Relaxed surfaces of Pd9Tl2Sb (I4mm)

Miller indices refer to the conventional cell with roughly a = 4.1 Å, c = 23.8 Å. A slab's termination, or an adsorbate's site, needn't be the most stable one. Unless it was free, the lattice is the bulk crystal's, which may come from another functional.

A (116) slab (36 Pd, 4 Sb and 8 Tl atoms), relaxed in r2SCAN with the first 24 atoms held:
48
Lattice="5.7865 0 0 0 14.633 0 0 0 21.4642" pbc="T T F"
Tl 2.893 9.736 5.85
Tl 0 4.843 5.874
Sb 2.893 0.01 6.037
Pd 1.443 2.359 6.043
Pd 4.344 2.359 6.043
Pd 0 14.574 5.991
Pd 2.893 4.885 6.08
Pd 1.453 7.318 6.069
Pd 4.334 7.318 6.069
Pd 0 9.818 6.086
Pd 1.431 12.216 6.054
Pd 4.355 12.216 6.054
Pd 1.447 0.681 8.279
Pd 4.34 0.681 8.279
Pd 0 3.164 8.312
Tl 2.893 3.198 8.337
Pd 1.447 5.644 8.342
Pd 4.34 5.644 8.342
Tl 0 8.071 8.333
Sb 0 12.95 8.334
Pd 2.893 12.907 8.302
Pd 2.893 8.101 8.356
Pd 1.447 10.54 8.356
Pd 4.34 10.54 8.356
Tl 0 1.508 10.628
Pd 2.893 1.453 10.608
Pd 1.427 3.968 10.641
Pd 4.36 3.968 10.641
Pd 0 11.235 10.624
Sb 2.893 11.224 10.644
Pd 1.461 13.614 10.604
Pd 4.325 13.614 10.604
Pd 0 6.405 10.662
Tl 2.893 6.392 10.659
Pd 1.448 8.867 10.685
Pd 4.338 8.867 10.685
Pd 1.468 2.266 12.881
Pd 4.318 2.266 12.881
Pd 2.893 4.707 12.912
Sb 0 9.557 12.947
Pd 1.463 11.919 12.873
Pd 4.324 11.919 12.873
Pd 0 14.381 12.851
Pd 1.431 7.157 12.959
Pd 4.355 7.157 12.959
Pd 2.893 9.502 12.995
Tl 0 4.686 13.136
Tl 2.893 14.446 13.127

A (116) slab (36 Pd, 4 Sb and 8 Tl atoms), relaxed in r2SCAN with the first 24 atoms held:
48
Lattice="5.7865 0 0 0 14.633 0 0 0 21.4642" pbc="T T F"
Tl 0 4.671 5.815
Tl 2.893 14.427 5.824
Pd 1.468 2.246 6.044
Pd 4.319 2.246 6.044
Pd 2.893 4.69 6.021
Pd 1.435 7.14 5.992
Pd 4.351 7.14 5.992
Sb 0 9.535 6.018
Pd 2.893 9.49 5.983
Pd 1.458 11.906 6.079
Pd 4.328 11.906 6.079
Pd 0 14.36 6.087
Pd 2.893 1.448 8.323
Tl 0 1.482 8.298
Pd 1.447 3.928 8.293
Pd 4.34 3.928 8.293
Pd 0 6.385 8.279
Tl 2.893 6.355 8.302
Pd 1.447 8.824 8.279
Pd 4.34 8.824 8.279
Pd 0 11.19 8.332
Sb 2.893 11.233 8.301
Pd 1.447 13.598 8.356
Pd 4.34 13.598 8.356
Pd 1.443 0.646 10.639
Pd 4.344 0.646 10.639
Pd 0 3.16 10.605
Tl 2.893 3.176 10.59
Pd 1.422 5.617 10.598
Pd 4.364 5.617 10.598
Tl 0 8.069 10.605
Pd 2.893 8.088 10.602
Pd 1.46 10.525 10.604
Pd 4.326 10.525 10.604
Sb 0 12.924 10.726
Pd 2.893 12.892 10.659
Pd 2.893 4.863 12.843
Pd 1.44 2.338 12.871
Pd 4.346 2.338 12.871
Pd 1.449 7.291 12.869
Pd 4.338 7.291 12.869
Pd 0 9.794 12.869
Pd 1.442 12.185 12.941
Pd 4.345 12.185 12.941
Sb 2.893 14.63 12.903
Pd 0 14.554 12.964
Tl 0 4.818 13.079
Tl 2.893 9.7 13.119

A (116) slab with H added as an adsorbate (1 H, 72 Pd, 8 Sb and 16 Tl atoms), relaxed in r2SCAN with the first 48 atoms held:
97
Lattice="11.5729 0 0 0 14.633 0 0 0 21.4642" pbc="T T F"
Tl 0 4.671 5.815
Tl 5.786 4.671 5.815
Tl 2.893 14.427 5.824
Tl 8.68 14.427 5.824
Pd 1.468 2.246 6.044
Pd 4.319 2.246 6.044
Pd 7.254 2.246 6.044
Pd 10.105 2.246 6.044
Pd 2.893 4.69 6.021
Pd 8.68 4.69 6.021
Pd 1.435 7.14 5.992
Pd 4.351 7.14 5.992
Pd 7.222 7.14 5.992
Pd 10.138 7.14 5.992
Sb 0 9.535 6.018
Pd 2.893 9.49 5.983
Sb 5.786 9.535 6.018
Pd 8.68 9.49 5.983
Pd 1.458 11.906 6.079
Pd 4.328 11.906 6.079
Pd 7.245 11.906 6.079
Pd 10.115 11.906 6.079
Pd 0 14.36 6.087
Pd 5.786 14.36 6.087
Pd 2.893 1.448 8.323
Pd 8.68 1.448 8.323
Tl 0 1.482 8.298
Tl 5.786 1.482 8.298
Pd 1.447 3.928 8.293
Pd 4.34 3.928 8.293
Pd 7.233 3.928 8.293
Pd 10.126 3.928 8.293
Pd 0 6.385 8.279
Tl 2.893 6.355 8.302
Pd 5.786 6.385 8.279
Tl 8.68 6.355 8.302
Pd 1.447 8.824 8.279
Pd 4.34 8.824 8.279
Pd 7.233 8.824 8.279
Pd 10.126 8.824 8.279
Pd 0 11.19 8.332
Sb 2.893 11.233 8.301
Pd 5.786 11.19 8.332
Sb 8.68 11.233 8.301
Pd 1.447 13.598 8.356
Pd 4.34 13.598 8.356
Pd 7.233 13.598 8.356
Pd 10.126 13.598 8.356
Pd 4.344 0.646 10.639
Pd 7.228 0.646 10.639
Pd 1.443 0.656 10.636
Pd 10.13 0.656 10.636
Pd 0 3.161 10.609
Tl 2.894 3.177 10.591
Pd 5.786 3.16 10.607
Tl 8.679 3.177 10.591
Pd 1.424 5.616 10.599
Pd 4.363 5.615 10.599
Pd 7.21 5.615 10.599
Pd 10.149 5.616 10.599
Tl 0 8.068 10.611
Pd 2.895 8.084 10.603
Tl 5.786 8.067 10.604
Pd 8.678 8.084 10.603
Pd 1.456 10.519 10.603
Pd 4.319 10.529 10.6
Pd 7.254 10.529 10.6
Pd 10.117 10.519 10.603
Sb 0 12.934 10.688
Pd 2.874 12.898 10.669
Sb 5.786 12.923 10.713
Pd 8.698 12.898 10.669
Pd 2.894 4.856 12.847
Pd 8.679 4.856 12.847
Sb 2.906 0.01 12.904
Sb 8.667 0.01 12.904
Pd 1.438 2.336 12.874
Pd 4.349 2.34 12.875
Pd 7.224 2.34 12.875
Pd 10.135 2.336 12.874
Pd 1.451 7.284 12.869
Pd 4.34 7.282 12.872
Pd 7.232 7.282 12.872
Pd 10.122 7.284 12.869
Pd 0 9.767 12.939
Pd 5.786 9.795 12.859
Pd 4.346 12.186 12.925
Pd 7.227 12.186 12.925
Pd 0 14.543 12.937
Pd 1.465 12.178 12.953
Pd 10.108 12.178 12.953
Pd 5.786 14.554 12.964
Tl 0 4.815 13.078
Tl 5.786 4.819 13.078
Tl 2.907 9.685 13.117
Tl 8.666 9.685 13.117
H 0 11.505 13.75

A (116) slab with H added as an adsorbate (1 H, 72 Pd, 8 Sb and 16 Tl atoms), relaxed in r2SCAN with the first 48 atoms held:
97
Lattice="11.5729 0 0 0 14.633 0 0 0 21.4642" pbc="T T F"
Tl 2.893 9.736 5.85
Tl 8.68 9.736 5.85
Tl 0 4.843 5.874
Tl 5.786 4.843 5.874
Sb 2.893 0.01 6.037
Sb 8.68 0.01 6.037
Pd 1.443 2.359 6.043
Pd 4.344 2.359 6.043
Pd 7.229 2.359 6.043
Pd 10.13 2.359 6.043
Pd 0 14.574 5.991
Pd 5.786 14.574 5.991
Pd 2.893 4.885 6.08
Pd 8.68 4.885 6.08
Pd 1.453 7.318 6.069
Pd 4.334 7.318 6.069
Pd 7.239 7.318 6.069
Pd 10.12 7.318 6.069
Pd 0 9.818 6.086
Pd 5.786 9.818 6.086
Pd 1.431 12.216 6.054
Pd 4.355 12.216 6.054
Pd 7.218 12.216 6.054
Pd 10.142 12.216 6.054
Pd 1.447 0.681 8.279
Pd 4.34 0.681 8.279
Pd 7.233 0.681 8.279
Pd 10.126 0.681 8.279
Pd 0 3.164 8.312
Tl 2.893 3.198 8.337
Pd 5.786 3.164 8.312
Tl 8.68 3.198 8.337
Pd 1.447 5.644 8.342
Pd 4.34 5.644 8.342
Pd 7.233 5.644 8.342
Pd 10.126 5.644 8.342
Tl 0 8.071 8.333
Tl 5.786 8.071 8.333
Sb 0 12.95 8.334
Pd 2.893 12.907 8.302
Sb 5.786 12.95 8.334
Pd 8.68 12.907 8.302
Pd 2.893 8.101 8.356
Pd 8.68 8.101 8.356
Pd 1.447 10.54 8.356
Pd 4.34 10.54 8.356
Pd 7.233 10.54 8.356
Pd 10.126 10.54 8.356
Tl 0 1.497 10.647
Pd 2.888 1.458 10.615
Tl 5.786 1.502 10.627
Pd 8.685 1.458 10.615
Pd 1.429 3.956 10.648
Pd 4.359 3.965 10.639
Pd 7.214 3.965 10.639
Pd 10.144 3.956 10.648
Pd 0 11.231 10.621
Sb 2.891 11.221 10.645
Pd 5.786 11.234 10.622
Sb 8.682 11.221 10.645
Pd 1.457 13.609 10.61
Pd 4.32 13.613 10.603
Pd 7.253 13.613 10.603
Pd 10.116 13.609 10.61
Pd 0 6.394 10.662
Tl 2.89 6.389 10.658
Pd 5.786 6.401 10.662
Tl 8.683 6.389 10.658
Pd 1.448 8.864 10.685
Pd 4.337 8.865 10.684
Pd 7.235 8.865 10.684
Pd 10.125 8.864 10.685
Pd 5.786 14.371 12.843
Pd 4.311 2.266 12.874
Pd 7.262 2.266 12.874
Pd 2.896 4.692 12.905
Pd 8.677 4.692 12.905
Sb 0 9.545 12.948
Sb 5.786 9.559 12.944
Pd 1.458 11.907 12.871
Pd 4.322 11.914 12.87
Pd 7.251 11.914 12.87
Pd 10.115 11.907 12.871
Pd 0 14.388 12.929
Pd 1.445 2.246 12.964
Pd 10.128 2.246 12.964
Pd 1.431 7.145 12.96
Pd 10.142 7.145 12.96
Pd 4.357 7.152 12.956
Pd 7.216 7.152 12.956
Pd 2.894 9.491 12.994
Pd 8.679 9.491 12.994
Tl 0 4.68 13.147
Tl 5.786 4.681 13.137
Tl 2.896 14.441 13.136
Tl 8.677 14.441 13.136
H 0 1.414 13.726

A (116) slab with H added as an adsorbate (1 H, 72 Pd, 8 Sb and 16 Tl atoms), relaxed in r2SCAN with the first 48 atoms held:
97
Lattice="11.5729 0 0 0 14.633 0 0 0 21.4642" pbc="T T F"
Tl 2.893 9.736 5.85
Tl 8.68 9.736 5.85
Tl 0 4.843 5.874
Tl 5.786 4.843 5.874
Sb 2.893 0.01 6.037
Sb 8.68 0.01 6.037
Pd 1.443 2.359 6.043
Pd 4.344 2.359 6.043
Pd 7.229 2.359 6.043
Pd 10.13 2.359 6.043
Pd 0 14.574 5.991
Pd 5.786 14.574 5.991
Pd 2.893 4.885 6.08
Pd 8.68 4.885 6.08
Pd 1.453 7.318 6.069
Pd 4.334 7.318 6.069
Pd 7.239 7.318 6.069
Pd 10.12 7.318 6.069
Pd 0 9.818 6.086
Pd 5.786 9.818 6.086
Pd 1.431 12.216 6.054
Pd 4.355 12.216 6.054
Pd 7.218 12.216 6.054
Pd 10.142 12.216 6.054
Pd 1.447 0.681 8.279
Pd 4.34 0.681 8.279
Pd 7.233 0.681 8.279
Pd 10.126 0.681 8.279
Pd 0 3.164 8.312
Tl 2.893 3.198 8.337
Pd 5.786 3.164 8.312
Tl 8.68 3.198 8.337
Pd 1.447 5.644 8.342
Pd 4.34 5.644 8.342
Pd 7.233 5.644 8.342
Pd 10.126 5.644 8.342
Tl 0 8.071 8.333
Tl 5.786 8.071 8.333
Sb 0 12.95 8.334
Pd 2.893 12.907 8.302
Sb 5.786 12.95 8.334
Pd 8.68 12.907 8.302
Pd 2.893 8.101 8.356
Pd 8.68 8.101 8.356
Pd 1.447 10.54 8.356
Pd 4.34 10.54 8.356
Pd 7.233 10.54 8.356
Pd 10.126 10.54 8.356
Tl 0.001 1.508 10.628
Pd 2.893 1.452 10.606
Tl 5.785 1.508 10.628
Pd 8.68 1.452 10.606
Pd 1.429 3.971 10.644
Pd 4.357 3.971 10.644
Pd 7.211 3.969 10.639
Pd 10.149 3.969 10.639
Pd 5.791 11.231 10.621
Pd 11.568 11.231 10.621
Pd 1.461 13.612 10.601
Pd 4.326 13.612 10.601
Pd 7.247 13.613 10.603
Pd 10.113 13.613 10.603
Pd 0.006 6.402 10.673
Tl 2.893 6.4 10.676
Pd 5.78 6.402 10.673
Tl 8.68 6.39 10.655
Pd 1.453 8.871 10.702
Pd 4.334 8.871 10.702
Pd 7.229 8.863 10.682
Pd 10.13 8.863 10.682
Sb 2.893 11.212 10.662
Sb 8.68 11.223 10.65
Pd 1.471 2.268 12.88
Pd 4.315 2.268 12.88
Pd 7.256 2.268 12.879
Pd 10.103 2.268 12.879
Pd 2.893 4.709 12.926
Pd 8.68 4.707 12.908
Pd 1.466 11.913 12.867
Pd 4.321 11.913 12.867
Pd 7.247 11.923 12.877
Pd 10.112 11.923 12.877
Pd 0.003 14.378 12.851
Pd 5.783 14.378 12.851
Pd 1.42 7.149 13.017
Pd 4.367 7.149 13.017
Pd 7.218 7.159 12.952
Pd 10.142 7.159 12.952
Pd 8.68 9.506 12.986
Sb 5.79 9.563 12.955
Sb 11.569 9.563 12.955
Tl 0 4.684 13.146
Tl 5.787 4.684 13.146
Pd 2.893 9.506 13.116
Tl 2.893 14.447 13.122
Tl 8.68 14.45 13.126
H 2.893 7.757 13.849

A (116) slab with S added as an adsorbate (72 Pd, 1 S, 8 Sb and 16 Tl atoms), relaxed in r2SCAN with the first 48 atoms held:
97
Lattice="11.5729 0 0 0 14.633 0 0 0 21.4642" pbc="T T F"
Tl 0 4.671 5.815
Tl 5.786 4.671 5.815
Tl 2.893 14.427 5.824
Tl 8.68 14.427 5.824
Pd 1.468 2.246 6.044
Pd 4.319 2.246 6.044
Pd 7.254 2.246 6.044
Pd 10.105 2.246 6.044
Pd 2.893 4.69 6.021
Pd 8.68 4.69 6.021
Pd 1.435 7.14 5.992
Pd 4.351 7.14 5.992
Pd 7.222 7.14 5.992
Pd 10.138 7.14 5.992
Sb 0 9.535 6.018
Pd 2.893 9.49 5.983
Sb 5.786 9.535 6.018
Pd 8.68 9.49 5.983
Pd 1.458 11.906 6.079
Pd 4.328 11.906 6.079
Pd 7.245 11.906 6.079
Pd 10.115 11.906 6.079
Pd 0 14.36 6.087
Pd 5.786 14.36 6.087
Pd 2.893 1.448 8.323
Pd 8.68 1.448 8.323
Tl 0 1.482 8.298
Tl 5.786 1.482 8.298
Pd 1.447 3.928 8.293
Pd 4.34 3.928 8.293
Pd 7.233 3.928 8.293
Pd 10.126 3.928 8.293
Pd 0 6.385 8.279
Tl 2.893 6.355 8.302
Pd 5.786 6.385 8.279
Tl 8.68 6.355 8.302
Pd 1.447 8.824 8.279
Pd 4.34 8.824 8.279
Pd 7.233 8.824 8.279
Pd 10.126 8.824 8.279
Pd 0 11.19 8.332
Sb 2.893 11.233 8.301
Pd 5.786 11.19 8.332
Sb 8.68 11.233 8.301
Pd 1.447 13.598 8.356
Pd 4.34 13.598 8.356
Pd 7.233 13.598 8.356
Pd 10.126 13.598 8.356
Pd 1.441 0.642 10.636
Pd 10.132 0.642 10.636
Pd 4.344 0.654 10.631
Pd 7.229 0.654 10.631
Pd 0 3.153 10.605
Tl 2.897 3.167 10.591
Pd 5.786 3.154 10.614
Tl 8.676 3.167 10.591
Pd 1.422 5.602 10.598
Pd 4.363 5.608 10.603
Pd 7.21 5.608 10.603
Pd 10.151 5.602 10.598
Tl 0 8.056 10.6
Pd 2.897 8.073 10.604
Tl 5.786 8.059 10.616
Pd 8.676 8.073 10.604
Pd 1.481 10.528 10.59
Pd 4.348 10.516 10.639
Pd 7.225 10.516 10.639
Pd 10.092 10.528 10.59
Sb 0 12.915 10.703
Pd 2.928 12.899 10.68
Sb 5.786 12.928 10.66
Pd 8.645 12.899 10.68
Pd 0 9.777 12.842
Sb 2.861 0 12.901
Sb 8.712 0 12.901
Pd 1.436 2.335 12.875
Pd 4.352 2.297 12.878
Pd 7.221 2.297 12.878
Pd 10.137 2.335 12.875
Pd 2.897 4.832 12.85
Pd 8.676 4.832 12.85
Pd 1.445 7.248 12.873
Pd 10.128 7.248 12.873
Pd 4.341 7.256 12.879
Pd 7.232 7.256 12.879
Pd 1.413 12.18 12.914
Pd 10.16 12.18 12.914
Pd 5.786 14.482 12.927
Pd 5.786 9.712 13.041
Pd 4.244 12.171 12.989
Pd 7.329 12.171 12.989
Pd 0 14.556 12.966
Tl 0 4.803 13.085
Tl 5.786 4.78 13.087
Tl 2.836 9.647 13.096
Tl 8.737 9.647 13.096
S 5.786 11.492 14.549

A (116) slab with S added as an adsorbate (72 Pd, 1 S, 8 Sb and 16 Tl atoms), relaxed in r2SCAN with the first 48 atoms held:
97
Lattice="11.5729 0 0 0 14.633 0 0 0 21.4642" pbc="T T F"
Tl 0 4.671 5.815
Tl 5.786 4.671 5.815
Tl 2.893 14.427 5.824
Tl 8.68 14.427 5.824
Pd 1.468 2.246 6.044
Pd 4.319 2.246 6.044
Pd 7.254 2.246 6.044
Pd 10.105 2.246 6.044
Pd 2.893 4.69 6.021
Pd 8.68 4.69 6.021
Pd 1.435 7.14 5.992
Pd 4.351 7.14 5.992
Pd 7.222 7.14 5.992
Pd 10.138 7.14 5.992
Sb 0 9.535 6.018
Pd 2.893 9.49 5.983
Sb 5.786 9.535 6.018
Pd 8.68 9.49 5.983
Pd 1.458 11.906 6.079
Pd 4.328 11.906 6.079
Pd 7.245 11.906 6.079
Pd 10.115 11.906 6.079
Pd 0 14.36 6.087
Pd 5.786 14.36 6.087
Pd 2.893 1.448 8.323
Pd 8.68 1.448 8.323
Tl 0 1.482 8.298
Tl 5.786 1.482 8.298
Pd 1.447 3.928 8.293
Pd 4.34 3.928 8.293
Pd 7.233 3.928 8.293
Pd 10.126 3.928 8.293
Pd 0 6.385 8.279
Tl 2.893 6.355 8.302
Pd 5.786 6.385 8.279
Tl 8.68 6.355 8.302
Pd 1.447 8.824 8.279
Pd 4.34 8.824 8.279
Pd 7.233 8.824 8.279
Pd 10.126 8.824 8.279
Pd 0 11.19 8.332
Sb 2.893 11.233 8.301
Pd 5.786 11.19 8.332
Sb 8.68 11.233 8.301
Pd 1.447 13.598 8.356
Pd 4.34 13.598 8.356
Pd 7.233 13.598 8.356
Pd 10.126 13.598 8.356
Pd 4.345 0.652 10.631
Pd 7.228 0.652 10.631
Pd 0 3.149 10.61
Tl 2.884 3.172 10.592
Pd 5.786 3.169 10.597
Tl 8.689 3.172 10.592
Pd 1.419 5.616 10.6
Pd 4.36 5.616 10.599
Pd 7.213 5.616 10.599
Pd 10.154 5.616 10.6
Tl 0 8.082 10.618
Pd 2.886 8.087 10.601
Tl 5.786 8.065 10.602
Pd 8.687 8.087 10.601
Pd 1.455 10.538 10.6
Pd 4.317 10.523 10.599
Pd 7.256 10.523 10.599
Pd 10.118 10.538 10.6
Pd 1.427 0.63 10.664
Pd 10.146 0.63 10.664
Sb 0 12.93 10.711
Pd 2.883 12.891 10.673
Sb 5.786 12.917 10.716
Pd 8.69 12.891 10.673
Pd 2.887 4.863 12.849
Pd 8.686 4.863 12.849
Sb 2.946 0.032 12.899
Sb 8.627 0.032 12.899
Pd 1.429 2.318 12.879
Pd 10.144 2.318 12.879
Pd 4.358 2.372 12.865
Pd 7.215 2.372 12.865
Pd 1.445 7.293 12.875
Pd 4.334 7.294 12.87
Pd 7.239 7.294 12.87
Pd 10.128 7.293 12.875
Pd 0 9.791 12.912
Pd 5.786 9.791 12.859
Pd 4.368 12.189 12.924
Pd 7.205 12.189 12.924
Pd 1.522 12.179 13.002
Pd 10.051 12.179 13.002
Pd 5.786 14.579 12.963
Tl 0 4.81 13.083
Tl 5.786 4.844 13.078
Tl 2.903 9.694 13.11
Tl 8.67 9.694 13.11
Pd 0 14.499 13.093
S 0 12.661 14.666

A (116) slab with S added as an adsorbate (72 Pd, 1 S, 8 Sb and 16 Tl atoms), relaxed in r2SCAN with the first 48 atoms held:
97
Lattice="11.5729 0 0 0 14.633 0 0 0 21.4642" pbc="T T F"
Tl 2.893 9.736 5.85
Tl 8.68 9.736 5.85
Tl 0 4.843 5.874
Tl 5.786 4.843 5.874
Sb 2.893 0.01 6.037
Sb 8.68 0.01 6.037
Pd 1.443 2.359 6.043
Pd 4.344 2.359 6.043
Pd 7.229 2.359 6.043
Pd 10.13 2.359 6.043
Pd 0 14.574 5.991
Pd 5.786 14.574 5.991
Pd 2.893 4.885 6.08
Pd 8.68 4.885 6.08
Pd 1.453 7.318 6.069
Pd 4.334 7.318 6.069
Pd 7.239 7.318 6.069
Pd 10.12 7.318 6.069
Pd 0 9.818 6.086
Pd 5.786 9.818 6.086
Pd 1.431 12.216 6.054
Pd 4.355 12.216 6.054
Pd 7.218 12.216 6.054
Pd 10.142 12.216 6.054
Pd 1.447 0.681 8.279
Pd 4.34 0.681 8.279
Pd 7.233 0.681 8.279
Pd 10.126 0.681 8.279
Pd 0 3.164 8.312
Tl 2.893 3.198 8.337
Pd 5.786 3.164 8.312
Tl 8.68 3.198 8.337
Pd 1.447 5.644 8.342
Pd 4.34 5.644 8.342
Pd 7.233 5.644 8.342
Pd 10.126 5.644 8.342
Tl 0 8.071 8.333
Tl 5.786 8.071 8.333
Sb 0 12.95 8.334
Pd 2.893 12.907 8.302
Sb 5.786 12.95 8.334
Pd 8.68 12.907 8.302
Pd 2.893 8.101 8.356
Pd 8.68 8.101 8.356
Pd 1.447 10.54 8.356
Pd 4.34 10.54 8.356
Pd 7.233 10.54 8.356
Pd 10.126 10.54 8.356
Tl 0.007 1.516 10.626
Pd 2.893 1.459 10.605
Tl 5.78 1.516 10.626
Pd 8.68 1.452 10.603
Pd 1.436 3.979 10.647
Pd 4.35 3.979 10.647
Pd 7.209 3.969 10.636
Pd 10.151 3.969 10.636
Tl 8.68 6.379 10.644
Sb 2.893 11.226 10.637
Pd 5.803 11.235 10.623
Sb 8.68 11.232 10.64
Pd 11.557 11.235 10.623
Pd 1.461 13.613 10.604
Pd 4.325 13.613 10.604
Pd 7.244 13.625 10.601
Pd 10.115 13.625 10.601
Pd 0.015 6.406 10.676
Tl 2.893 6.412 10.676
Pd 5.771 6.406 10.676
Pd 1.46 8.882 10.744
Pd 4.327 8.882 10.744
Pd 7.229 8.852 10.669
Pd 10.131 8.852 10.669
Pd 0.015 14.39 12.848
Pd 5.771 14.39 12.848
Pd 1.481 2.284 12.879
Pd 4.306 2.284 12.879
Pd 7.254 2.262 12.873
Pd 10.105 2.262 12.873
Pd 8.68 4.695 12.904
Pd 2.893 4.758 12.946
Pd 7.253 7.155 12.94
Pd 10.106 7.155 12.94
Sb 5.85 9.592 12.949
Sb 11.509 9.592 12.949
Pd 1.465 11.907 12.856
Pd 4.322 11.907 12.856
Pd 7.257 11.966 12.877
Pd 10.103 11.966 12.877
Pd 1.339 7.138 13.024
Pd 4.447 7.138 13.024
Pd 8.68 9.534 12.969
Tl 2.893 14.452 13.129
Tl 8.68 14.467 13.133
Tl 5.804 4.665 13.154
Tl 11.556 4.665 13.154
Pd 2.893 9.512 13.211
S 2.893 7.657 14.626
